Relaxed structures: amorphous Zr57Hf43 oxynitride with 50% N

A learned potential made each cell by melting and quenching, and DFT then relaxed it at 0 K.

A cell of the glass, with its volume free (Hf17N32O32Zr23), relaxed in r2SCAN+rVV10:
104
Lattice="11.0426 0 0 0 11.0426 0 0 0 11.0426" pbc="T T T"
N 7.669 2.3 0.03
O 0.014 8.232 0.003
O 0.257 2.714 0.148
N 8.181 7.818 0.103
O 0.383 0.187 0.18
Zr 9.69 1.374 0.247
Hf 5.762 1.581 0.163
Zr 2.032 1.514 0.268
Hf 3.532 4.694 0.505
N 3.064 6.96 0.528
Hf 7.163 9.541 0.505
O 9.001 10.439 0.599
O 10.16 5.049 0.66
Zr 3.965 9.251 0.66
O 5.495 10.786 1.034
Hf 8.695 6.239 1.348
N 2.74 10.913 1.413
Zr 0.837 9.701 1.459
N 2.39 3.116 1.632
N 1.302 5.637 1.88
Zr 0.281 3.694 1.988
O 5.784 2.048 2.121
N 9.612 2.299 2.213
N 7.407 4.97 2.202
Hf 7.629 2.945 2.258
N 4.561 8.436 2.415
O 7.236 9.157 2.49
N 4.303 5.145 2.556
Hf 3.139 6.969 2.644
O 9.677 7.541 2.694
N 1.537 8.375 2.944
Zr 4.222 0.543 2.981
N 10.834 10.463 3.113
Hf 9.009 9.417 3.361
Hf 0.36 6.693 3.537
Zr 2.871 3.954 3.581
O 10.365 4.919 3.729
Zr 6.098 5.16 3.775
O 8.356 0.375 3.954
Zr 10.231 1.298 4.041
N 0.889 2.749 4.001
Zr 5.832 8.603 3.955
N 3.957 2.238 4.085
O 7.195 3.309 4.227
N 2.181 5.896 4.405
O 5.547 10.712 4.384
N 2.808 10.794 4.378
N 6.715 6.901 4.577
Hf 1.109 9.688 4.676
O 3.968 8.055 5.097
N 8.504 9.059 5.239
Zr 2.151 1.555 5.432
Zr 0.036 4.07 5.432
O 0.416 7.666 5.466
N 0.373 0.356 5.688
Hf 7.448 10.863 5.688
O 2.868 3.626 5.794
N 9.667 2.626 5.868
Zr 4.941 2.679 5.87
N 5.893 4.595 5.976
Hf 4.082 10.034 6.006
Hf 7.959 3.852 6.141
Zr 2.475 7.024 6.086
Hf 7.65 7.451 6.329
N 9.097 5.662 6.353
O 6.733 1.754 6.487
O 2.158 9.267 6.498
N 6.16 9.39 6.475
N 3.83 0.959 6.628
O 1.013 5.339 6.819
O 8.648 0.313 7.249
O 1.075 2.566 7.296
Hf 10.523 1.157 7.439
Zr 10.558 6.675 7.433
O 3.568 5.96 7.549
Zr 2.36 4.159 7.903
N 4.281 3.277 8.004
Zr 5.566 4.925 7.979
N 6.471 7.089 8.111
O 9.263 8.076 8.058
O 3.978 9.704 8.134
N 7.509 3.756 8.239
O 1.473 7.597 8.326
Zr 7.564 1.615 8.525
Hf 5.967 9.443 8.535
Hf 1.835 9.71 8.515
Hf 4.018 1.324 8.612
O 10.94 10.34 8.584
N 9.561 2.028 9.175
O 10.44 5.604 9.183
O 2.278 0.639 9.314
N 5.811 0.602 9.259
Zr 3.36 6.993 9.545
O 7.758 9.964 9.479
Zr 9.077 4.114 9.654
Zr 9.587 9.112 9.762
N 2.155 5.081 9.881
N 4.916 5.494 10.101
Zr 6.563 6.77 10.115
O 2.55 8.994 10.208
N 5.479 8.573 10.405
O 3.983 2.408 10.64
O 7.842 5.269 10.648
Zr 0.741 6.222 10.953

A cell of the glass, with its volume free (Hf17N32O32Zr23), relaxed in r2SCAN+rVV10:
104
Lattice="11.0161 0 0 0 11.0161 0 0 0 11.0161" pbc="T T T"
N 9.583 7.943 0.09
O 0.392 2.905 0.185
N 3.569 0.699 0.295
O 10.833 5.484 0.416
N 4.283 8.667 0.389
O 8.583 4.228 0.532
Zr 8.582 9.882 0.501
O 9.253 0.768 0.643
N 2.513 5.639 0.563
Hf 7.706 2.372 0.651
O 1.524 8.439 0.738
Hf 6.273 7.597 0.898
Hf 5.21 10.567 0.989
Zr 4.847 4.212 1.393
Zr 9.054 6.147 1.386
Zr 1.282 4.068 1.539
O 1.062 10.959 1.593
N 4.975 6.201 1.822
Hf 3.271 7.386 1.755
N 3.175 3.153 1.989
O 6.875 9.521 1.951
Zr 2.618 1.19 2.348
O 9.694 9.966 2.413
N 7.454 6.976 2.455
Zr 0.573 9.064 2.541
Zr 10.227 1.077 2.614
O 8.659 2.29 2.559
N 6.267 3.374 2.573
N 4.768 0.442 2.765
O 0.788 2.329 2.788
N 10.213 7.451 2.76
O 9.542 4.993 3.18
O 1.802 7.513 3.261
N 4.352 8.331 3.331
O 1.222 4.883 3.549
Zr 8.488 8.535 3.509
Zr 7.958 3.921 3.782
Zr 5.697 6.586 3.843
Hf 4.922 2.274 3.881
O 1.66 10.05 3.98
Zr 5.87 10.288 4.149
Zr 10.999 6.354 4.272
N 2.888 1.644 4.436
O 7.924 10.408 4.433
N 4.313 4.199 4.607
N 10.329 0.724 4.721
Hf 2.281 3.62 4.742
O 6.732 8.282 4.709
Zr 3.023 8.326 4.948
N 7.093 5.53 4.989
N 5.951 1.212 5.192
O 9.737 8.452 5.154
Hf 1.396 0.459 5.486
N 8.388 3.243 5.738
O 1.415 7.108 5.727
O 4.694 9.713 5.696
O 0.856 2.638 5.938
N 4.526 6.957 5.878
O 10.16 5.64 6.143
Hf 9.163 10.169 6.058
Zr 9.914 2.027 6.308
Hf 4.564 4.979 6.417
O 2.266 9.756 6.407
Hf 8.161 5.133 6.661
Hf 6.147 8.062 6.66
Zr 6.727 2.099 6.825
N 2.576 4.506 6.77
N 10.852 10.895 7.129
O 2.537 1.19 7.273
O 7.868 9.144 7.3
N 8.323 0.875 7.398
Hf 3.958 10.702 7.389
N 6.24 4.107 7.496
Zr 0.73 6.213 7.452
O 7.218 6.757 7.836
Hf 1.71 2.971 7.883
Zr 0.948 9.473 8.127
N 5.413 1.03 8.198
N 5.355 9.214 8.166
O 10.735 2.477 8.292
N 10.594 7.686 8.533
O 8.727 4.962 8.746
Zr 6.878 10.561 8.833
N 2.184 7.183 8.942
N 0.842 4.773 8.952
N 2.914 9.863 8.983
Hf 9.899 0.709 9.166
Hf 8.598 7.914 9.161
O 3.186 3.158 9.327
O 4.798 6.067 9.294
Zr 6.662 4.959 9.37
Zr 4.052 8.156 9.361
N 8.841 10.031 9.48
Zr 2.861 5.237 9.644
N 0.488 10.609 9.794
O 8.696 2.349 9.854
Zr 4.741 1.885 9.961
Zr 10.111 3.9 9.98
O 6.89 8.941 10.399
Hf 0.462 7.147 10.469
N 5.867 3.511 10.689
O 7.398 6.471 10.678
N 6.461 0.675 10.838
Hf 2.115 10.312 10.851

A cell of the glass, with its volume free (Hf17N32O32Zr23), relaxed in r2SCAN+rVV10:
104
Lattice="11.0137 0 0 0 11.0137 0 0 0 11.0137" pbc="T T T"
N 7.383 3.927 0.084
Zr 9.441 3.862 0.324
N 0.616 7.687 0.276
O 8.625 6.199 0.381
Hf 5.632 9.087 0.359
Hf 3.688 3.933 0.478
N 9.185 8.856 0.608
O 7.142 10.538 0.588
O 9.456 1.982 0.907
N 1.68 10.279 1.028
N 3.798 8.407 1.082
O 1.366 2.337 1.2
N 5.275 5.09 1.323
N 2.692 5.537 1.304
O 6.385 7.507 1.303
O 6.461 1.931 1.526
O 4.706 10.851 1.49
Zr 0.727 5.908 1.551
Hf 10.905 9.251 1.631
O 10.388 4.398 2.139
Zr 8.374 7.485 2.107
Zr 8.41 1.021 2.24
O 3.841 2.727 2.238
Zr 6.642 3.942 2.198
Zr 4.109 6.652 2.202
Zr 3.046 9.793 2.624
N 10.434 7.456 2.683
O 9.735 10.622 2.859
Hf 5.133 1.233 2.999
N 7.848 5.549 3.028
Zr 2.024 2.181 3.089
O 6.886 0.117 3.36
O 2.766 7.857 3.5
O 0.988 9.583 3.525
O 1.408 5.669 3.618
N 8.606 2.552 3.688
N 3.246 0.628 3.795
O 7.426 8.17 3.836
O 5.85 3.036 3.901
Hf 9.406 4.538 3.903
O 5.021 6.425 4.139
Hf 0.692 7.568 4.277
O 0.565 1.316 4.436
N 4.768 9.456 4.426
Hf 10.627 10.575 4.738
O 2.058 3.27 4.801
Zr 6.968 6.349 4.869
Hf 6.783 9.848 4.863
N 10.443 5.844 5.239
Hf 7.298 2.587 5.259
Zr 3.954 7.799 5.354
O 8.723 10.25 5.5
Hf 4.021 0.022 5.634
N 7.867 4.56 5.578
Zr 1.347 4.982 5.575
N 5.916 0.85 5.694
O 2.113 6.89 5.876
N 0.045 8.786 5.88
Hf 1.08 2.166 6.305
N 8.203 7.315 6.379
O 10.93 0.505 6.778
N 10.857 3.684 6.808
N 3.037 9.48 6.753
O 2.887 1.257 6.879
Hf 9.292 5.368 6.959
N 5.035 6.975 6.968
Zr 9.361 8.984 7.085
O 6.099 9.576 7.079
O 8.003 2.25 7.216
N 2.569 4.426 7.39
Zr 1.188 7.62 7.585
Zr 6.718 0.533 7.75
Hf 1.665 10.666 7.899
O 8.684 10.756 8.048
Zr 6.956 7.294 8.074
N 10.826 6.264 8.255
Zr 3.905 5.776 8.378
Hf 4.367 9.003 8.394
Zr 9.817 1.495 8.508
N 5.485 2.012 8.543
O 0.302 9.188 8.474
Zr 3.517 2.67 8.622
N 7.679 5.465 8.617
N 1.209 1.879 8.743
Zr 0.711 4.26 8.855
N 2.819 7.49 8.93
N 8.551 8.418 9.029
Hf 7.067 3.395 9.058
O 9.687 3.39 9.306
N 2.833 10.275 9.457
N 5.062 4.498 9.58
O 5.567 10.345 9.559
N 7.692 1.321 9.676
N 5.575 7.669 9.728
O 2.45 4.229 9.884
O 10.423 0.252 10.038
Zr 9.887 7.199 10.136
Hf 8.624 10.266 10.163
N 3.678 1.907 10.576
Zr 5.755 1.089 10.671
O 11.005 5.131 10.706
Hf 2.298 8.634 10.705
Zr 1.758 0.988 10.764
Zr 6.465 5.888 10.753

A cell of the glass, with its volume free (Hf17N32O32Zr23), relaxed in r2SCAN+rVV10:
104
Lattice="11.0796 0 0 0 11.0796 0 0 0 11.0796" pbc="T T T"
Hf 4.682 9.112 0.002
O 3.122 6.024 0.137
Zr 4.859 2.05 0.215
O 0.489 8.338 0.315
Zr 8.089 2.547 0.742
N 8.978 6.246 0.672
Zr 7.839 10.558 0.685
O 2.683 0.578 0.83
N 0.621 5.716 1.048
Zr 1.571 9.911 1.128
O 9.532 0.93 1.297
Zr 5.163 5.54 1.309
O 8.768 8.812 1.373
O 2.376 3.288 1.519
N 6.753 1.068 1.57
N 9.455 3.779 1.647
N 6.614 3.868 1.696
Hf 10.411 7.33 1.67
N 3.367 8.914 1.82
Zr 2.364 6.921 1.873
O 6.285 9.548 1.893
N 6.712 6.78 2.068
Zr 0.342 3.915 2.19
O 4.501 1.826 2.258
Hf 8.081 5.235 2.362
Hf 2.374 1.488 2.675
N 0.993 10.732 2.842
Hf 5.206 11.058 2.798
N 3.717 5.785 2.853
Zr 7.579 8.317 3.121
N 0.922 7.938 3.176
N 0.508 2.207 3.258
Zr 10.272 0.655 3.366
Hf 6.727 2.584 3.54
N 9.263 6.895 3.522
N 3.417 0.127 4.017
O 0.274 4.796 4
O 8.414 1.464 4.08
Hf 2.443 9.413 4.131
N 2.882 2.981 4.231
N 9.187 9.816 4.199
N 7.947 4.262 4.288
N 5.954 0.776 4.484
Hf 3.781 4.836 4.643
Zr 10.62 8.426 4.734
O 6.545 9.075 4.755
N 5.334 3.405 4.919
Zr 9.581 5.362 4.983
Zr 1.018 3.025 5.172
Hf 4.092 1.647 5.318
Zr 7.661 10.973 5.259
O 10.78 1.249 5.433
O 5.338 6.186 5.529
O 0.989 9.63 5.527
O 3.605 8.577 5.627
Zr 6.623 4.58 6.057
O 2.317 4.916 6.119
O 8.108 6.01 6.293
O 10.558 6.928 6.275
Zr 5.695 8.066 6.344
O 10.74 4.178 6.396
N 2.184 2.012 6.664
Zr 0.537 0.438 7.028
N 7.553 0.059 7.302
O 4.767 1.7 7.365
Hf 0.902 5.759 7.407
O 7.507 8.265 7.441
N 7.611 3.416 7.456
O 4.975 9.81 7.546
Hf 3.119 8.83 7.727
Zr 3.328 3.184 7.92
O 5.135 4.538 7.927
O 4.455 7.269 7.869
O 10.446 9.962 7.906
O 2.202 10.609 7.866
Zr 9.589 3.317 7.968
Hf 8.855 6.725 8.05
O 1.395 7.635 8.061
Zr 5.851 0.384 8.439
N 10.74 1.706 8.387
Hf 8.451 9.801 8.627
N 10.384 5.296 8.67
O 2.355 4.955 8.798
Hf 6.741 3.899 9.21
O 7.465 5.949 9.328
Hf 0.329 8.875 9.391
Zr 4.329 6.027 9.451
N 9.449 8.091 9.471
Zr 2.731 0.249 9.758
N 3.036 2.358 9.761
O 6.452 2.035 9.946
N 3.024 9.05 9.882
N 8.768 3.353 10.003
O 8.834 0.229 10.059
N 6.95 9.456 10.191
N 0.719 10.767 10.344
N 4.751 0.102 10.365
Hf 10.576 1.283 10.356
N 4.835 4.226 10.593
Zr 10.072 4.885 10.732
Zr 2.287 4.092 10.818
N 5.437 7.128 10.832
O 0.371 3.175 10.908
Hf 7.52 7.487 10.878
